Relaxed structures: Fm-3m LiF(100) on P63/mmc LaSeF(10-10)

9 cells of LiF(100) on 2 of LaSeF(10-10), with [01-1] along [0001]; the film is strained by +0.0% and −2.6% in the plane and +1.1% along its normal. The learned potential PET-MAD placed the film on the substrate, for up to three pairs of terminations. DFT then relaxed up to 6 Å on each side of the interface, with the rest of the substrate held and the rest of the film rigid, and the same atoms of each slab alone.

The interface (101 F, 20 La, 81 Li and 20 Se atoms), relaxed in r2SCAN+rVV10:
222
Lattice="0 8.193 0 -8.4107 0 0 0 0 50.4" pbc="T T F"
F -4.205 2.047 6.596
F 0 2.047 6.596
La -6.308 2.048 7.807
La -2.103 2.048 7.807
Se -4.205 4.127 8.963
Se 0 4.127 8.963
Se -4.205 8.161 8.963
Se 0 8.161 8.963
F -6.307 2.046 10.166
F -2.101 2.046 10.166
La -6.309 6.142 10.157
La -2.103 6.142 10.157
La -8.409 2.049 11.374
La -4.204 2.049 11.374
F -8.41 6.142 11.399
F -4.204 6.142 11.399
Se -6.311 4.101 12.598
Se -2.106 4.101 12.598
Se -6.312 8.185 12.597
Se -2.106 8.185 12.597
F -4.205 2.048 13.812
F 0 2.048 13.812
La -4.205 6.145 13.812
La 0 6.145 13.812
La -6.308 2.048 15.026
La -2.103 2.048 15.026
F -6.308 6.145 15.026
F -2.103 6.145 15.026
Se -4.205 0 16.24
Se 0 0 16.24
Se -4.205 4.096 16.24
Se 0 4.096 16.24
F -6.308 2.048 17.454
F -2.103 2.048 17.454
La -6.308 6.145 17.454
La -2.103 6.145 17.454
La -4.205 2.048 18.668
La 0 2.048 18.668
F -4.205 6.145 18.668
F 0 6.145 18.668
Se -6.309 0.002 19.887
Se -2.104 0 19.891
Se -6.309 4.094 19.887
Se -2.104 4.096 19.891
F -4.199 2.047 21.077
F -0.008 2.047 21.077
La -4.186 6.145 21.103
La -0.022 6.144 21.103
La -6.309 2.048 22.304
La -2.103 2.048 22.313
F -6.31 6.144 22.28
F -2.105 6.144 22.348
Se -8.404 0.058 23.556
Se -4.217 0.058 23.555
Se -8.404 4.035 23.553
Se -4.217 4.035 23.555
La -6.313 6.142 24.593
La -2.108 6.145 24.752
F -8.402 6.139 25.805
F -4.225 6.141 25.805
F -2.113 4.798 27.282
F -2.109 7.481 27.272
Li -3.659 6.131 27.639
Li -0.562 6.137 27.639
Li -3.538 0.677 27.651
Li -0.687 0.678 27.651
F -7.717 2.04 27.733
F -4.917 2.04 27.732
F -2.112 2.042 27.685
Li -3.536 3.402 27.651
Li -0.686 3.402 27.656
Li -6.317 0.704 27.845
Li -6.318 3.375 27.844
F -7.659 4.74 27.841
F -4.978 4.741 27.839
F -7.656 7.532 27.841
F -4.976 7.532 27.84
Li -6.317 6.136 28.01
F -3.484 0.662 29.725
F -0.74 0.662 29.725
Li -7.746 2.039 29.738
Li -4.889 2.04 29.738
Li -2.113 2.039 29.672
F -3.485 3.418 29.725
F -0.74 3.418 29.725
F -3.48 6.136 29.7
F -0.745 6.137 29.7
F -6.317 0.695 29.805
F -6.318 3.384 29.804
Li -7.739 4.753 29.77
Li -4.9 4.751 29.77
Li -2.114 4.776 29.779
Li -7.738 7.521 29.77
Li -4.898 7.521 29.769
Li -2.113 7.496 29.783
F -6.318 6.136 29.853
Li -6.32 0.681 31.763
Li -3.508 0.682 31.769
Li -0.72 0.682 31.768
F -7.736 2.04 31.768
F -4.9 2.04 31.769
F -2.113 2.04 31.765
Li -6.319 3.397 31.762
Li -3.507 3.397 31.769
Li -0.72 3.397 31.769
F -7.736 4.768 31.772
F -4.901 4.768 31.772
F -2.113 4.775 31.765
Li -6.319 6.137 31.779
Li -3.517 6.136 31.779
Li -0.711 6.136 31.78
F -7.736 7.504 31.772
F -4.901 7.504 31.772
F -2.113 7.497 31.765
F -6.319 0.674 33.776
F -3.515 0.674 33.776
F -0.712 0.674 33.776
Li -7.72 2.039 33.776
Li -4.917 2.039 33.776
Li -2.113 2.039 33.776
F -6.319 3.405 33.776
F -3.515 3.405 33.776
F -0.712 3.405 33.776
Li -7.72 4.771 33.776
Li -4.917 4.771 33.776
Li -2.113 4.771 33.776
F -6.319 6.136 33.776
F -3.515 6.136 33.776
F -0.712 6.136 33.776
Li -7.72 7.502 33.776
Li -4.917 7.502 33.776
Li -2.113 7.502 33.776
Li -6.319 0.674 35.782
Li -3.515 0.674 35.782
Li -0.712 0.674 35.782
F -7.72 2.039 35.782
F -4.917 2.039 35.782
F -2.113 2.039 35.782
Li -6.319 3.405 35.782
Li -3.515 3.405 35.782
Li -0.712 3.405 35.782
F -7.72 4.771 35.782
F -4.917 4.771 35.782
F -2.113 4.771 35.782
Li -6.319 6.136 35.782
Li -3.515 6.136 35.782
Li -0.712 6.136 35.782
F -7.72 7.502 35.782
F -4.917 7.502 35.782
F -2.113 7.502 35.782
F -6.319 0.674 37.787
F -3.515 0.674 37.787
F -0.712 0.674 37.787
Li -7.72 2.039 37.787
Li -4.917 2.039 37.787
Li -2.113 2.039 37.787
F -6.319 3.405 37.787
F -3.515 3.405 37.787
F -0.712 3.405 37.787
Li -7.72 4.771 37.787
Li -4.917 4.771 37.787
Li -2.113 4.771 37.787
F -6.319 6.136 37.787
F -3.515 6.136 37.787
F -0.712 6.136 37.787
Li -7.72 7.502 37.787
Li -4.917 7.502 37.787
Li -2.113 7.502 37.787
Li -6.319 0.674 39.792
Li -3.515 0.674 39.792
Li -0.712 0.674 39.792
F -7.72 2.039 39.792
F -4.917 2.039 39.792
F -2.113 2.039 39.792
Li -6.319 3.405 39.792
Li -3.515 3.405 39.792
Li -0.712 3.405 39.792
F -7.72 4.771 39.792
F -4.917 4.771 39.792
F -2.113 4.771 39.792
Li -6.319 6.136 39.792
Li -3.515 6.136 39.792
Li -0.712 6.136 39.792
F -7.72 7.502 39.792
F -4.917 7.502 39.792
F -2.113 7.502 39.792
F -6.316 0.674 41.801
F -3.513 0.674 41.801
F -0.709 0.674 41.801
Li -7.717 2.04 41.809
Li -4.914 2.04 41.809
Li -2.11 2.04 41.809
F -6.316 3.405 41.801
F -3.513 3.405 41.801
F -0.709 3.405 41.801
Li -7.717 4.771 41.809
Li -4.914 4.771 41.809
Li -2.11 4.771 41.809
F -6.316 6.136 41.801
F -3.513 6.136 41.801
F -0.709 6.136 41.801
Li -7.717 7.502 41.809
Li -4.914 7.502 41.809
Li -2.11 7.502 41.809
Li -6.317 0.671 43.76
Li -3.513 0.671 43.76
Li -0.71 0.671 43.76
F -7.716 2.039 43.843
F -4.912 2.039 43.843
F -2.109 2.039 43.843
Li -6.317 3.402 43.76
Li -3.513 3.402 43.76
Li -0.71 3.402 43.76
F -7.716 4.771 43.843
F -4.912 4.771 43.843
F -2.109 4.771 43.843
Li -6.317 6.133 43.76
Li -3.513 6.133 43.76
Li -0.71 6.133 43.76
F -7.716 7.502 43.843
F -4.912 7.502 43.843
F -2.109 7.502 43.843

The strained slab of Fm-3m LiF(100) alone (81 F and 81 Li atoms), relaxed in r2SCAN+rVV10:
162
Lattice="0 8.193 0 -8.4107 0 0 0 0 30.24" pbc="T T F"
Li -6.32 0.67 7.133
Li -3.517 0.671 7.132
Li -0.713 0.67 7.133
F -7.72 2.037 7.074
F -4.917 2.037 7.073
F -2.113 2.037 7.073
Li -6.319 3.401 7.133
Li -3.516 3.401 7.132
Li -0.713 3.401 7.133
F -7.721 4.768 7.074
F -4.917 4.768 7.073
F -2.114 4.768 7.073
Li -6.32 6.133 7.132
Li -3.517 6.133 7.132
Li -0.713 6.133 7.133
F -7.721 7.499 7.074
F -4.918 7.499 7.073
F -2.114 7.499 7.073
F -6.319 0.672 9.103
F -3.516 0.672 9.103
F -0.713 0.672 9.103
Li -7.723 2.038 9.09
Li -4.918 2.037 9.092
Li -2.115 2.037 9.092
F -6.319 3.403 9.103
F -3.516 3.403 9.103
F -0.712 3.403 9.103
Li -7.722 4.768 9.09
Li -4.919 4.768 9.091
Li -2.116 4.769 9.091
F -6.32 6.134 9.103
F -3.516 6.134 9.103
F -0.713 6.134 9.103
Li -7.722 7.499 9.092
Li -4.919 7.499 9.092
Li -2.115 7.5 9.091
Li -6.323 0.672 11.108
Li -3.518 0.672 11.11
Li -0.715 0.671 11.11
F -7.722 2.038 11.11
F -4.918 2.038 11.109
F -2.115 2.038 11.11
Li -6.321 3.403 11.109
Li -3.518 3.404 11.11
Li -0.713 3.402 11.109
F -7.722 4.768 11.11
F -4.919 4.769 11.11
F -2.115 4.769 11.11
Li -6.322 6.134 11.109
Li -3.519 6.135 11.11
Li -0.716 6.131 11.109
F -7.722 7.5 11.109
F -4.919 7.5 11.109
F -2.115 7.5 11.11
F -6.322 0.672 13.117
F -3.518 0.672 13.117
F -0.715 0.672 13.117
Li -7.724 2.038 13.117
Li -4.92 2.038 13.117
Li -2.116 2.038 13.117
F -6.322 3.404 13.117
F -3.518 3.404 13.117
F -0.715 3.404 13.117
Li -7.724 4.769 13.117
Li -4.92 4.769 13.117
Li -2.116 4.769 13.117
F -6.322 6.135 13.117
F -3.518 6.135 13.117
F -0.715 6.135 13.117
Li -7.724 7.5 13.117
Li -4.92 7.5 13.117
Li -2.116 7.5 13.117
Li -6.322 0.672 15.123
Li -3.518 0.672 15.123
Li -0.715 0.672 15.123
F -7.724 2.038 15.123
F -4.92 2.038 15.123
F -2.116 2.038 15.123
Li -6.322 3.404 15.123
Li -3.518 3.404 15.123
Li -0.715 3.404 15.123
F -7.724 4.769 15.123
F -4.92 4.769 15.123
F -2.116 4.769 15.123
Li -6.322 6.135 15.123
Li -3.518 6.135 15.123
Li -0.715 6.135 15.123
F -7.724 7.5 15.123
F -4.92 7.5 15.123
F -2.116 7.5 15.123
F -6.322 0.672 17.128
F -3.518 0.672 17.128
F -0.715 0.672 17.128
Li -7.724 2.038 17.128
Li -4.92 2.038 17.128
Li -2.116 2.038 17.128
F -6.322 3.404 17.128
F -3.518 3.404 17.128
F -0.715 3.404 17.128
Li -7.724 4.769 17.128
Li -4.92 4.769 17.128
Li -2.116 4.769 17.128
F -6.322 6.135 17.128
F -3.518 6.135 17.128
F -0.715 6.135 17.128
Li -7.724 7.5 17.128
Li -4.92 7.5 17.128
Li -2.116 7.5 17.128
Li -6.322 0.672 19.133
Li -3.518 0.672 19.133
Li -0.715 0.672 19.133
F -7.724 2.038 19.133
F -4.92 2.038 19.133
F -2.116 2.038 19.133
Li -6.322 3.404 19.133
Li -3.518 3.404 19.133
Li -0.715 3.404 19.133
F -7.724 4.769 19.133
F -4.92 4.769 19.133
F -2.116 4.769 19.133
Li -6.322 6.135 19.133
Li -3.518 6.135 19.133
Li -0.715 6.135 19.133
F -7.724 7.5 19.133
F -4.92 7.5 19.133
F -2.116 7.5 19.133
F -6.319 0.672 21.142
F -3.516 0.672 21.142
F -0.712 0.672 21.142
Li -7.72 2.039 21.15
Li -4.917 2.039 21.15
Li -2.113 2.039 21.15
F -6.319 3.403 21.142
F -3.516 3.403 21.142
F -0.712 3.403 21.142
Li -7.72 4.77 21.15
Li -4.917 4.77 21.15
Li -2.113 4.77 21.15
F -6.319 6.134 21.142
F -3.516 6.134 21.142
F -0.712 6.134 21.142
Li -7.72 7.501 21.15
Li -4.917 7.501 21.15
Li -2.113 7.501 21.15
Li -6.32 0.67 23.101
Li -3.517 0.67 23.101
Li -0.713 0.67 23.101
Li -6.32 3.401 23.101
Li -3.517 3.401 23.101
Li -0.713 3.401 23.101
Li -6.32 6.132 23.101
Li -3.517 6.132 23.101
Li -0.713 6.132 23.101
F -7.719 2.038 23.184
F -4.916 2.038 23.184
F -2.112 2.038 23.184
F -7.719 4.769 23.184
F -4.916 4.769 23.184
F -2.112 4.769 23.184
F -7.719 7.5 23.184
F -4.916 7.5 23.184
F -2.112 7.5 23.184
